Relaxed structures from a DFT study of one Li atom on free-standing monolayer 1H-MoS2 with two neighbouring S vacancies in the upper face

They can include metastable forms and reference structures, such as a clean host or a free molecule. Learned potentials proposed many of the starting structures, and made any amorphous part.

A slab (LiMo27S52, net moment 1 μB), relaxed in r2SCAN+rVV10:
80
Lattice="14.2758 8.2421 0 -14.2758 8.2421 0 0 0 17" pbc="T T F"
S -0.821 1.349 6.478
S -11.85 9.573 6.534
S 0.776 15.073 6.498
S -2.392 4.136 6.58
S 0.811 4.101 6.588
S -10.287 6.845 6.583
S 10.28 9.582 6.586
S -0.763 12.342 6.631
S 2.368 12.321 6.609
S -2.327 15.117 6.586
S -5.55 4.101 6.658
S 3.983 4.078 6.688
S 2.397 6.83 6.682
S 5.566 6.828 6.704
S 8.745 6.839 6.682
S -7.125 6.857 6.672
S -3.965 6.863 6.678
S -0.785 6.862 6.657
S -8.713 9.602 6.685
S -5.54 9.609 6.705
S -2.368 9.608 6.689
S 0.8 9.588 6.677
S 3.972 9.575 6.682
S 7.141 9.576 6.675
S -7.122 12.339 6.709
S 5.57 12.323 6.65
S -3.935 12.356 6.691
Mo 0.782 2.153 8.017
Mo -0.705 16.066 8.043
Mo -2.374 2.256 8.051
Mo -11.959 7.722 8.054
Mo 0.82 13.325 8.121
Mo -7.136 5.015 8.216
Mo -3.955 5.007 8.205
Mo -0.792 4.985 8.158
Mo 2.379 4.975 8.214
Mo 3.972 7.749 8.249
Mo -8.741 7.758 8.208
Mo -5.546 7.765 8.245
Mo -2.366 7.764 8.232
Mo 0.804 7.75 8.228
Mo 7.164 7.758 8.245
Mo 10.382 7.785 8.183
Mo -10.347 10.467 8.214
Mo -0.768 10.529 8.23
Mo 2.381 10.518 8.219
Mo 5.56 10.504 8.227
Mo 8.745 10.504 8.205
Mo -2.304 13.308 8.198
Mo 3.949 13.264 8.161
Mo 5.557 4.997 8.26
Mo -7.136 10.508 8.26
Mo -3.94 10.528 8.253
Mo -5.519 13.266 8.252
S 0.744 3.937 9.676
S -2.33 4.015 9.71
S -10.43 6.846 9.692
S -12.106 9.433 9.696
S 10.423 9.6 9.718
S -0.711 12.44 9.738
S 2.356 12.423 9.723
S -2.159 15.219 9.699
S 3.936 4.049 9.787
S -5.54 4.093 9.763
S -7.161 6.841 9.779
S -3.95 6.829 9.783
S -0.781 6.798 9.757
S 2.373 6.807 9.786
S 5.568 6.841 9.807
S 8.802 6.872 9.777
S -8.764 9.569 9.787
S -5.536 9.598 9.808
S -2.348 9.605 9.796
S 0.808 9.596 9.783
S 3.966 9.604 9.788
S 7.166 9.601 9.783
S -7.116 12.342 9.813
S -3.891 12.39 9.784
S 5.527 12.36 9.752
Li -0.799 2.095 10.522

A slab (LiMo27S52, net moment 1 μB), relaxed in r2SCAN+rVV10:
80
Lattice="14.2758 8.2421 0 -14.2758 8.2421 0 0 0 17" pbc="T T F"
S -0.827 1.381 6.498
S 2.372 1.439 6.534
S 0.764 15.102 6.478
S -2.415 4.136 6.609
S 0.792 4.157 6.583
S -10.312 6.898 6.588
S 11.935 6.914 6.586
S 10.313 9.656 6.632
S 2.393 12.348 6.58
S -0.831 12.358 6.586
S -5.565 4.144 6.677
S 3.966 4.141 6.685
S 7.132 4.151 6.709
S -7.155 6.907 6.682
S -3.991 6.899 6.682
S -0.812 6.908 6.65
S 2.383 6.889 6.673
S 5.559 6.886 6.705
S 8.74 6.902 6.691
S -2.405 9.642 6.675
S 0.784 9.631 6.658
S 3.968 9.623 6.678
S 7.144 9.633 6.689
S -8.745 9.656 6.688
S -5.572 9.652 6.704
S -3.973 12.4 6.682
S 5.558 12.377 6.657
Mo -12.014 7.846 8.016
Mo 13.568 7.845 8.043
Mo -2.32 2.293 8.122
Mo 0.714 2.27 8.054
Mo 0.774 13.304 8.051
Mo 3.898 2.294 8.214
Mo -3.97 5.049 8.219
Mo -0.807 5.034 8.161
Mo 2.355 5.039 8.208
Mo -7.155 5.066 8.228
Mo -8.771 7.818 8.214
Mo -5.572 7.811 8.249
Mo -2.392 7.808 8.227
Mo 0.782 7.801 8.216
Mo 3.959 7.802 8.245
Mo 10.38 7.839 8.199
Mo -3.969 10.571 8.245
Mo -0.799 10.567 8.205
Mo 2.365 10.559 8.205
Mo 5.548 10.557 8.232
Mo 8.741 10.559 8.231
Mo -2.336 13.344 8.183
Mo 3.928 13.31 8.158
Mo 5.539 5.054 8.26
Mo 8.736 5.076 8.252
Mo 7.155 7.812 8.254
Mo -7.163 10.56 8.261
S 2.123 1.288 9.696
S 0.721 4.032 9.692
S -2.332 4.075 9.723
S -10.488 6.922 9.676
S 12.107 7.009 9.699
S 10.424 9.652 9.739
S -0.743 12.473 9.718
S 2.319 12.462 9.71
S -5.555 4.148 9.783
S 3.912 4.113 9.787
S 7.138 4.154 9.813
S -7.187 6.897 9.786
S -3.968 6.878 9.788
S -0.801 6.853 9.752
S 2.352 6.866 9.779
S 5.551 6.895 9.808
S 8.791 6.924 9.785
S -8.794 9.63 9.787
S -5.561 9.647 9.807
S 0.781 9.644 9.763
S -2.371 9.651 9.783
S 3.946 9.653 9.783
S 7.151 9.652 9.796
S -3.916 12.432 9.777
S 5.504 12.413 9.757
Li 1.42 14.747 10.522

A slab (LiMo27S52, net moment 1 μB), relaxed in r2SCAN+rVV10:
80
Lattice="14.2758 8.2421 0 -14.2758 8.2421 0 0 0 17" pbc="T T F"
Li 13.474 7.782 6.101
S -0.807 1.387 7.588
S -11.851 9.639 7.613
S 0.794 15.097 7.593
S -2.403 4.12 7.7
S 0.811 4.135 7.675
S -10.287 6.877 7.675
S 11.901 6.873 7.663
S 10.291 9.633 7.703
S -0.784 12.343 7.708
S 2.362 12.346 7.703
S -5.561 4.124 7.765
S 3.981 4.122 7.769
S 7.142 4.124 7.794
S -7.132 6.875 7.77
S -3.972 6.873 7.777
S -0.797 6.875 7.754
S 2.386 6.87 7.77
S 5.552 6.866 7.794
S 8.719 6.871 7.771
S -8.715 9.629 7.769
S -5.552 9.62 7.795
S -2.384 9.615 7.778
S 0.79 9.608 7.767
S 3.963 9.609 7.778
S 7.131 9.612 7.776
S -3.964 12.361 7.773
S 5.554 12.356 7.754
Mo 0.789 2.216 9.116
Mo -11.956 7.809 9.12
Mo 13.513 7.808 9.132
Mo -2.35 2.245 9.19
Mo 0.774 13.335 9.198
Mo 3.93 2.268 9.293
Mo -7.147 5.041 9.319
Mo -3.961 5.021 9.308
Mo -0.796 4.995 9.258
Mo 2.37 5.014 9.297
Mo 5.549 5.031 9.346
Mo 8.743 5.048 9.337
Mo -8.747 7.788 9.298
Mo -5.555 7.781 9.342
Mo -2.377 7.778 9.328
Mo 0.791 7.774 9.321
Mo 3.959 7.783 9.342
Mo 7.148 7.789 9.339
Mo 10.357 7.813 9.27
Mo -7.144 10.533 9.346
Mo -3.956 10.54 9.34
Mo -0.785 10.545 9.314
Mo 2.366 10.546 9.311
Mo 5.546 10.537 9.328
Mo 8.737 10.532 9.311
Mo -2.33 13.309 9.272
Mo 3.929 13.298 9.259
S -2.33 4.022 10.807
S 0.748 3.974 10.768
S -10.455 6.9 10.772
S 12.077 6.976 10.789
S -12.092 9.5 10.781
S 10.414 9.614 10.825
S -0.742 12.458 10.826
S 2.321 12.457 10.81
S -5.548 4.117 10.871
S 3.928 4.085 10.872
S 7.148 4.128 10.899
S -3.955 6.845 10.884
S -0.79 6.813 10.853
S 2.361 6.835 10.879
S -7.173 6.87 10.878
S 5.554 6.87 10.899
S 8.785 6.897 10.867
S -8.773 9.602 10.872
S -5.548 9.618 10.899
S -2.361 9.623 10.886
S 0.791 9.622 10.873
S 3.95 9.636 10.885
S 7.152 9.628 10.884
S -3.91 12.404 10.868
S 5.506 12.394 10.853

A slab (LiMo27S52, net moment 1 μB), relaxed in r2SCAN+rVV10:
80
Lattice="14.2758 8.2421 0 -14.2758 8.2421 0 0 0 17" pbc="T T F"
Li 11.807 8.684 6.087
S -0.825 1.393 7.569
S -11.879 9.607 7.643
S 0.779 15.076 7.582
S -5.57 4.139 7.742
S 0.811 4.132 7.675
S -2.408 4.176 7.658
S -10.294 6.874 7.673
S -0.795 6.894 7.745
S 10.26 9.624 7.679
S -0.776 12.343 7.714
S 2.372 12.329 7.686
S 5.559 12.348 7.737
S -2.316 15.131 7.693
S 3.972 4.099 7.788
S 5.556 6.849 7.801
S -7.143 6.89 7.767
S -3.981 6.9 7.765
S 2.389 6.86 7.772
S 8.736 6.861 7.777
S -8.736 9.631 7.789
S -5.561 9.636 7.802
S -2.385 9.629 7.777
S 0.791 9.608 7.764
S 3.963 9.594 7.771
S 7.119 9.598 7.763
S -7.136 12.362 7.811
S -3.954 12.371 7.782
Mo 0.737 2.206 9.125
Mo -2.371 2.322 9.141
Mo -11.973 7.724 9.148
Mo 13.617 7.866 9.128
Mo -0.8 5.013 9.243
Mo 0.829 13.323 9.192
Mo 3.94 13.285 9.247
Mo -7.15 5.043 9.303
Mo -3.966 5.04 9.285
Mo 2.364 5.007 9.304
Mo -8.759 7.784 9.306
Mo -5.562 7.792 9.339
Mo -2.38 7.789 9.321
Mo 0.793 7.777 9.317
Mo 3.962 7.774 9.342
Mo 7.155 7.784 9.338
Mo 10.37 7.814 9.274
Mo -10.37 10.492 9.316
Mo -3.955 10.549 9.346
Mo -0.78 10.545 9.315
Mo 2.374 10.538 9.307
Mo 5.547 10.529 9.316
Mo 8.721 10.541 9.283
Mo -5.527 13.29 9.348
Mo -2.312 13.312 9.28
Mo 5.544 5.021 9.361
Mo -7.153 10.532 9.362
S 0.727 3.976 10.765
S -5.549 4.121 10.847
S -2.339 4.052 10.791
S -0.792 6.822 10.845
S -10.446 6.863 10.788
S 12.129 7.003 10.76
S -12.16 9.447 10.775
S 10.414 9.648 10.787
S 2.35 12.443 10.814
S 5.516 12.385 10.841
S -0.714 12.456 10.818
S 3.913 4.075 10.887
S 7.149 4.127 10.913
S 2.359 6.834 10.88
S -7.174 6.865 10.873
S -3.961 6.851 10.873
S 5.558 6.868 10.903
S 8.8 6.904 10.871
S -8.787 9.593 10.888
S -5.549 9.621 10.906
S -2.359 9.627 10.886
S 0.797 9.62 10.872
S 3.956 9.629 10.88
S 7.157 9.632 10.871
S -3.895 12.412 10.877

A slab (LiMo27S52, net moment 1 μB), relaxed in r2SCAN+rVV10:
80
Lattice="14.2758 8.2421 0 -14.2758 8.2421 0 0 0 17" pbc="T T F"
Li -13.473 8.7 6.095
S -0.827 1.363 7.587
S 2.426 1.403 7.615
S 0.77 15.079 7.584
S -2.409 4.117 7.705
S 0.803 4.138 7.675
S -10.294 6.868 7.676
S 10.295 9.627 7.716
S -0.794 12.338 7.712
S 2.365 12.336 7.702
S -2.363 15.117 7.662
S -5.561 4.119 7.773
S 3.984 4.128 7.771
S 7.145 4.124 7.8
S -7.135 6.872 7.775
S -3.975 6.873 7.782
S -0.802 6.878 7.758
S 2.387 6.869 7.774
S 5.559 6.866 7.8
S 8.73 6.869 7.781
S -8.709 9.627 7.771
S -5.551 9.62 7.8
S -2.386 9.616 7.784
S 0.788 9.606 7.77
S 3.968 9.604 7.782
S 7.138 9.609 7.785
S -3.963 12.365 7.78
S 5.557 12.35 7.759
Mo 0.768 2.23 9.12
Mo -11.968 7.8 9.118
Mo -0.772 16.032 9.128
Mo -2.34 2.248 9.199
Mo 0.773 13.324 9.193
Mo 3.935 2.272 9.29
Mo -7.149 5.038 9.326
Mo -3.963 5.021 9.315
Mo -0.8 4.998 9.26
Mo 2.368 5.011 9.299
Mo 8.744 5.047 9.344
Mo -8.754 7.786 9.299
Mo -5.558 7.781 9.347
Mo -2.38 7.779 9.333
Mo 0.79 7.773 9.324
Mo 3.962 7.779 9.346
Mo 7.154 7.786 9.348
Mo 10.369 7.805 9.283
Mo -3.956 10.541 9.347
Mo -0.787 10.543 9.32
Mo 2.368 10.54 9.312
Mo 5.549 10.533 9.334
Mo 8.74 10.53 9.323
Mo -2.331 13.315 9.281
Mo 3.927 13.291 9.26
Mo 5.551 5.031 9.35
Mo -7.144 10.532 9.35
S 2.176 1.259 10.77
S -2.33 4.025 10.813
S 0.74 3.977 10.774
S -10.467 6.897 10.77
S 10.424 9.614 10.833
S -0.739 12.458 10.831
S 2.318 12.451 10.81
S -2.193 15.215 10.804
S -5.549 4.117 10.879
S 3.927 4.082 10.873
S 7.147 4.125 10.905
S -3.959 6.846 10.889
S -0.792 6.814 10.857
S 2.361 6.832 10.881
S -7.18 6.87 10.882
S 5.556 6.868 10.905
S 8.79 6.895 10.877
S -8.778 9.601 10.873
S -5.551 9.618 10.905
S -2.362 9.623 10.892
S 0.792 9.619 10.877
S 3.95 9.632 10.889
S 7.154 9.626 10.893
S -3.909 12.404 10.876
S 5.504 12.391 10.858

A slab (LiMo27S52, net moment 1 μB), relaxed in r2SCAN+rVV10:
80
Lattice="14.2758 8.2421 0 -14.2758 8.2421 0 0 0 17" pbc="T T F"
S -0.813 1.357 6.148
S 0.777 15.08 6.131
S 2.385 1.407 6.196
S 0.797 4.135 6.225
S -0.8 12.342 6.239
S 2.392 12.331 6.235
S -2.328 15.131 6.226
S -5.559 4.117 6.32
S -2.408 4.11 6.251
S 3.974 4.109 6.337
S -10.317 6.869 6.253
S -7.151 6.876 6.328
S -3.985 6.874 6.324
S -0.807 6.886 6.289
S 2.39 6.864 6.312
S 5.569 6.854 6.348
S 8.75 6.873 6.331
S -2.394 9.622 6.316
S 0.792 9.609 6.297
S 3.981 9.596 6.318
S 7.153 9.605 6.331
S 10.324 9.63 6.273
S 5.558 12.348 6.307
S -3.958 12.375 6.324
S -8.736 9.632 6.351
S -5.563 9.629 6.351
S -7.13 12.364 6.356
Mo 0.725 2.255 7.699
Mo -12.022 7.824 7.679
Mo 0.784 13.294 7.72
Mo -0.707 16.053 7.691
Mo -2.312 2.266 7.766
Mo -0.804 5.015 7.802
Mo 10.389 7.812 7.837
Mo -0.788 10.544 7.848
Mo 2.376 10.531 7.844
Mo -2.321 13.318 7.826
Mo 3.933 13.27 7.82
Mo 3.904 2.272 7.872
Mo -7.148 5.035 7.875
Mo -3.963 5.024 7.861
Mo 2.361 5.018 7.851
Mo 5.55 5.027 7.907
Mo 8.751 5.051 7.895
Mo -8.759 7.782 7.862
Mo -5.565 7.785 7.894
Mo -2.384 7.787 7.867
Mo 0.789 7.778 7.853
Mo 3.967 7.775 7.885
Mo 7.165 7.783 7.894
Mo -7.141 10.541 7.914
Mo -3.955 10.547 7.889
Mo 5.559 10.525 7.877
Mo 8.751 10.53 7.872
S 0.723 4.02 9.334
S -10.492 6.882 9.322
S -2.165 15.221 9.341
S 2.091 1.261 9.369
S -5.544 4.117 9.426
S -2.326 4.051 9.366
S 3.915 4.098 9.436
S -0.795 6.834 9.392
S 2.357 6.846 9.419
S -7.176 6.862 9.433
S -3.958 6.853 9.429
S 5.56 6.871 9.45
S 8.804 6.899 9.426
S -8.767 9.605 9.442
S -2.357 9.628 9.425
S 0.792 9.62 9.404
S 3.954 9.624 9.426
S 7.163 9.62 9.438
S 10.434 9.622 9.382
S -3.899 12.408 9.421
S -0.732 12.446 9.368
S 2.319 12.42 9.354
S 5.516 12.373 9.408
S 7.156 4.138 9.461
S -5.538 9.621 9.453
Li -10.483 8.749 10.869

A slab (LiMo27S52, net moment 1 μB), relaxed in r2SCAN+rVV10:
80
Lattice="14.2758 8.2421 0 -14.2758 8.2421 0 0 0 17" pbc="T T F"
S -0.818 1.395 6.441
S 0.8 15.083 6.441
S 2.39 1.388 6.483
S 0.812 4.151 6.527
S -10.275 6.868 6.535
S 11.913 6.88 6.531
S -5.537 4.135 6.648
S -2.389 4.131 6.578
S 7.162 4.134 6.647
S 3.992 4.158 6.568
S -7.114 6.88 6.64
S -0.779 6.885 6.635
S 2.399 6.885 6.637
S 8.745 6.884 6.636
S -8.677 9.626 6.573
S 0.812 9.625 6.648
S 10.319 9.648 6.586
S -3.942 12.375 6.637
S -0.759 12.359 6.587
S 2.385 12.353 6.584
S 5.568 12.369 6.64
S -3.95 6.883 6.655
S 5.576 6.885 6.652
S -5.527 9.633 6.656
S -2.359 9.628 6.655
S 3.984 9.624 6.655
S 7.155 9.63 6.654
Mo 0.749 2.203 7.968
Mo -11.988 7.803 7.965
Mo -0.655 16.103 7.958
Mo -2.32 2.295 8.089
Mo 3.975 2.296 8.053
Mo -0.77 5.004 8.14
Mo 2.385 5.008 8.146
Mo -8.743 7.806 8.147
Mo 10.377 7.818 8.142
Mo -2.318 13.322 8.143
Mo 0.825 13.332 8.092
Mo -3.94 5.037 8.197
Mo 5.559 5.038 8.187
Mo -7.13 5.053 8.196
Mo 8.758 5.058 8.194
Mo -5.54 7.799 8.209
Mo -2.357 7.79 8.208
Mo 0.811 7.786 8.194
Mo 3.981 7.788 8.207
Mo 7.168 7.796 8.207
Mo -7.134 10.542 8.194
Mo 5.566 10.548 8.21
Mo 8.756 10.545 8.196
Mo -3.94 10.555 8.21
Mo -0.765 10.557 8.197
Mo 2.391 10.554 8.199
Mo 3.946 13.312 8.15
S 0.798 3.948 9.622
S -10.453 6.959 9.634
S 12.098 6.986 9.608
S 0.806 0.487 9.737
S -2.304 4.062 9.698
S 3.925 4.05 9.694
S 7.156 4.137 9.744
S -0.766 6.824 9.733
S 2.385 6.828 9.735
S -7.167 6.895 9.737
S 8.802 6.902 9.734
S -8.809 9.618 9.708
S 10.428 9.627 9.691
S -3.899 12.417 9.736
S 5.529 12.405 9.737
S -0.727 12.464 9.693
S 2.359 12.454 9.702
S -5.533 4.133 9.752
S -3.945 6.87 9.76
S 5.571 6.863 9.756
S -5.544 9.637 9.76
S -2.349 9.636 9.76
S 0.811 9.626 9.753
S 3.975 9.63 9.761
S 7.17 9.63 9.76
Li -11.269 9.161 10.559

A slab (LiMo27S52, net moment 1 μB), relaxed in r2SCAN+rVV10:
80
Lattice="14.2758 8.2421 0 -14.2758 8.2421 0 0 0 17" pbc="T T F"
Li -11.819 7.762 6.104
S -0.82 1.412 7.542
S 2.413 1.421 7.57
S 0.786 15.09 7.569
S -2.387 4.136 7.712
S 4.005 4.147 7.708
S 0.807 4.164 7.651
S -10.251 6.857 7.652
S 11.885 6.868 7.651
S -8.681 9.645 7.703
S 10.313 9.648 7.712
S -0.777 12.35 7.708
S 2.394 12.344 7.703
S -5.537 4.135 7.784
S 7.164 4.138 7.777
S -7.106 6.881 7.773
S -3.947 6.881 7.79
S -0.779 6.884 7.77
S 2.401 6.882 7.77
S 5.575 6.883 7.788
S 8.737 6.882 7.771
S -5.522 9.628 7.786
S -2.361 9.621 7.787
S 0.811 9.618 7.777
S 3.989 9.617 7.786
S 7.156 9.627 7.79
S -3.947 12.371 7.77
S 5.576 12.363 7.773
Mo 0.781 2.183 9.064
Mo -11.992 7.859 9.085
Mo 13.588 7.882 9.064
Mo -2.324 2.28 9.212
Mo -10.311 10.525 9.199
Mo 0.819 13.317 9.199
Mo -3.94 5.035 9.331
Mo -0.768 5.001 9.271
Mo 2.389 5 9.272
Mo 5.563 5.035 9.324
Mo -7.13 5.054 9.33
Mo 8.755 5.055 9.327
Mo -8.743 7.821 9.27
Mo -5.538 7.797 9.343
Mo -2.355 7.788 9.343
Mo 0.812 7.782 9.327
Mo 3.98 7.785 9.341
Mo 7.166 7.795 9.343
Mo 10.373 7.814 9.271
Mo -7.131 10.543 9.321
Mo 5.566 10.547 9.343
Mo 8.758 10.543 9.331
Mo -3.939 10.552 9.341
Mo -0.767 10.556 9.324
Mo 2.393 10.553 9.321
Mo -2.324 13.322 9.272
Mo 3.944 13.31 9.269
S 0.808 3.92 10.737
S -10.473 6.984 10.734
S 12.098 6.99 10.736
S 0.804 0.474 10.825
S -2.303 4.049 10.824
S 3.928 4.045 10.82
S -8.801 9.622 10.822
S 10.431 9.619 10.824
S -0.726 12.467 10.82
S 2.355 12.46 10.822
S -5.533 4.133 10.887
S 7.156 4.13 10.879
S -0.762 6.818 10.867
S 2.386 6.818 10.867
S -7.176 6.903 10.867
S -3.944 6.867 10.896
S 5.569 6.862 10.893
S 8.802 6.9 10.868
S -5.544 9.636 10.892
S -2.346 9.637 10.893
S 0.813 9.629 10.879
S 3.971 9.632 10.892
S 7.169 9.631 10.895
S -3.899 12.416 10.867
S 5.522 12.412 10.867

A slab (LiMo27S52, net moment 1 μB), relaxed in r2SCAN+rVV10:
80
Lattice="14.2758 8.2421 0 -14.2758 8.2421 0 0 0 17" pbc="T T F"
S -10.052 6.715 6.802
S -0.85 1.432 6.909
S 0.791 4.205 6.945
S -8.655 9.686 6.93
S -0.875 12.336 6.94
S 2.336 1.558 6.978
S -5.526 4.126 7.043
S -2.398 4.164 6.974
S 4.031 4.205 6.983
S 7.181 4.179 7.049
S -7.033 6.873 6.984
S -3.934 6.886 7.031
S -0.774 6.902 7.034
S 11.995 6.928 7.04
S -2.386 9.613 7.033
S 10.292 9.648 6.998
S -5.51 9.659 7.03
S 2.452 12.305 6.979
S 5.618 12.312 7.037
S 2.413 6.889 7.064
S 5.585 6.91 7.08
S 8.756 6.905 7.066
S 0.826 9.613 7.057
S 3.981 9.61 7.089
S 7.154 9.623 7.079
S -3.93 12.422 7.072
S 0.967 15.219 7.527
Li -11.326 7.983 8.011
Mo 0.666 2.317 8.436
Mo 4.005 2.352 8.428
Mo -8.649 7.835 8.444
Mo -2.38 2.319 8.484
Mo -0.791 5.04 8.548
Mo 0.769 13.072 8.47
Mo 4.032 13.267 8.533
Mo 2.388 5.023 8.574
Mo -7.107 5.053 8.582
Mo -3.946 5.056 8.587
Mo 5.58 5.069 8.612
Mo 8.758 5.08 8.621
Mo -5.508 7.81 8.582
Mo -2.366 7.794 8.6
Mo 0.812 7.784 8.61
Mo 3.988 7.789 8.645
Mo 7.174 7.809 8.642
Mo 10.372 7.826 8.592
Mo 13.436 8.038 8.612
Mo -0.802 10.515 8.578
Mo 2.396 10.543 8.625
Mo 5.577 10.534 8.64
Mo -7.113 10.569 8.569
Mo -3.937 10.563 8.603
Mo 8.75 10.553 8.614
Mo -2.317 13.341 8.607
Mo 1.64 14.966 9.821
S -10.319 6.958 9.989
S -8.779 9.638 10.043
S 0.765 4.034 10.077
S -2.33 4.078 10.106
S 3.956 4.066 10.096
S -0.782 6.846 10.143
S -7.141 6.926 10.093
S -5.541 9.646 10.14
S 10.415 9.65 10.131
S -0.768 12.361 10.131
S 5.576 12.402 10.148
S 0.969 0.669 10.184
S 7.165 4.136 10.156
S -5.528 4.155 10.157
S 2.384 6.833 10.167
S -3.947 6.879 10.155
S 5.582 6.875 10.195
S 8.793 6.911 10.175
S 11.998 6.997 10.181
S -2.37 9.622 10.159
S 0.789 9.62 10.156
S 3.97 9.63 10.197
S 7.179 9.64 10.197
S -3.916 12.41 10.158
S 2.402 12.498 10.199

A slab (LiMo27S52, net moment 1 μB), relaxed in r2SCAN+rVV10:
80
Lattice="14.2758 8.2421 0 -14.2758 8.2421 0 0 0 17" pbc="T T F"
Li -11.879 7.769 6.115
S -0.822 1.359 7.571
S 2.386 1.427 7.603
S 0.751 15.065 7.561
S -2.407 4.115 7.686
S 0.798 4.15 7.652
S -10.294 6.864 7.657
S -0.804 6.888 7.728
S 2.393 6.868 7.747
S -8.722 9.638 7.749
S 0.79 9.604 7.733
S 3.984 9.595 7.749
S 10.32 9.633 7.708
S -0.812 12.327 7.671
S 2.39 12.319 7.652
S 5.568 12.345 7.732
S -2.343 15.129 7.66
S -5.555 4.12 7.754
S 3.983 4.128 7.755
S 7.149 4.131 7.781
S -7.133 6.878 7.751
S -3.977 6.874 7.759
S 5.571 6.864 7.779
S 8.747 6.876 7.766
S -5.554 9.627 7.777
S -2.394 9.617 7.753
S 7.156 9.608 7.765
S -3.959 12.375 7.758
Mo 0.727 2.263 9.113
Mo -12.015 7.827 9.097
Mo 0.785 13.279 9.139
Mo -0.719 16.06 9.116
Mo -2.309 2.268 9.196
Mo -0.799 5.014 9.236
Mo 3.93 13.276 9.228
Mo 3.922 2.273 9.274
Mo -7.147 5.042 9.302
Mo -3.961 5.026 9.296
Mo 2.367 5.016 9.279
Mo 5.553 5.032 9.332
Mo 8.75 5.052 9.327
Mo -8.754 7.798 9.271
Mo -5.56 7.786 9.322
Mo -2.382 7.785 9.306
Mo 0.793 7.777 9.291
Mo 3.97 7.778 9.319
Mo 7.164 7.787 9.329
Mo 10.384 7.814 9.272
Mo -7.148 10.537 9.327
Mo -3.956 10.546 9.321
Mo -0.789 10.541 9.284
Mo 2.378 10.533 9.272
Mo 5.559 10.53 9.306
Mo 8.751 10.535 9.307
Mo -2.322 13.317 9.259
S -10.484 6.902 10.724
S 2.134 1.269 10.756
S -2.321 4.049 10.8
S 0.731 4.008 10.764
S -0.79 6.83 10.83
S 0.798 9.623 10.839
S 10.435 9.627 10.815
S -0.728 12.447 10.799
S 2.326 12.433 10.775
S 5.507 12.39 10.831
S -2.167 15.225 10.774
S -5.548 4.125 10.86
S 3.925 4.085 10.855
S 7.15 4.127 10.885
S 2.363 6.841 10.854
S -7.184 6.876 10.856
S -3.96 6.855 10.866
S 5.561 6.87 10.884
S 8.8 6.898 10.861
S -8.784 9.601 10.851
S -5.552 9.623 10.88
S -2.361 9.628 10.863
S 3.955 9.631 10.857
S 7.16 9.627 10.873
S -3.902 12.408 10.854

A slab (LiMo27S52, net moment 1 μB), relaxed in r2SCAN+rVV10:
80
Lattice="14.2758 8.2421 0 -14.2758 8.2421 0 0 0 17" pbc="T T F"
Li -11.847 7.779 6.093
S -0.758 1.377 7.637
S -11.811 9.648 7.569
S 0.829 15.054 7.57
S 0.816 4.136 7.665
S 4.044 4.162 7.658
S -10.312 6.893 7.691
S 2.427 6.891 7.73
S -8.654 9.628 7.685
S 0.833 9.6 7.742
S -3.941 12.346 7.731
S -0.771 12.309 7.657
S 2.426 12.329 7.683
S -7.085 12.371 7.743
S -2.359 15.118 7.666
S -5.516 4.124 7.805
S -2.347 4.101 7.782
S -3.936 6.848 7.794
S -7.112 6.87 7.775
S -0.767 6.857 7.76
S 5.612 6.894 7.758
S 8.768 6.886 7.761
S -5.511 9.599 7.761
S -2.352 9.586 7.757
S 4.022 9.623 7.761
S 7.192 9.635 7.794
S 10.364 9.633 7.782
S 5.583 12.375 7.774
Mo 0.912 2.238 9.131
Mo -11.996 7.865 9.116
Mo 0.801 13.278 9.149
Mo -0.666 15.988 9.131
Mo 3.987 2.317 9.151
Mo 2.429 5.014 9.233
Mo -2.314 13.282 9.233
Mo -2.275 2.253 9.308
Mo -0.736 5.008 9.297
Mo 5.593 5.04 9.284
Mo -7.125 5.052 9.344
Mo -8.747 7.828 9.27
Mo -5.532 7.784 9.335
Mo -2.34 7.771 9.332
Mo 0.834 7.774 9.3
Mo 4.01 7.788 9.309
Mo 7.19 7.792 9.332
Mo 10.385 7.785 9.298
Mo -7.109 10.537 9.291
Mo -3.927 10.527 9.309
Mo -0.756 10.529 9.283
Mo 2.41 10.538 9.29
Mo 5.583 10.549 9.335
Mo -5.502 13.284 9.301
Mo 3.937 13.311 9.27
Mo -3.919 5.021 9.355
Mo 8.781 10.534 9.355
S -0.476 1.216 10.763
S 0.907 3.998 10.769
S 3.963 4.059 10.791
S 2.42 6.826 10.832
S -10.512 7.008 10.751
S -8.799 9.648 10.798
S 0.829 9.619 10.849
S -3.888 12.384 10.832
S -0.72 12.43 10.79
S 2.335 12.445 10.797
S -2.193 15.11 10.768
S -5.524 4.128 10.907
S -2.287 4.076 10.879
S -0.732 6.838 10.867
S -7.176 6.906 10.868
S -3.932 6.868 10.897
S 5.587 6.855 10.867
S 8.802 6.866 10.868
S -5.532 9.63 10.871
S -2.33 9.627 10.867
S 3.984 9.627 10.87
S 7.176 9.622 10.897
S 10.416 9.594 10.88
S -7.102 12.366 10.85
S 5.52 12.412 10.868
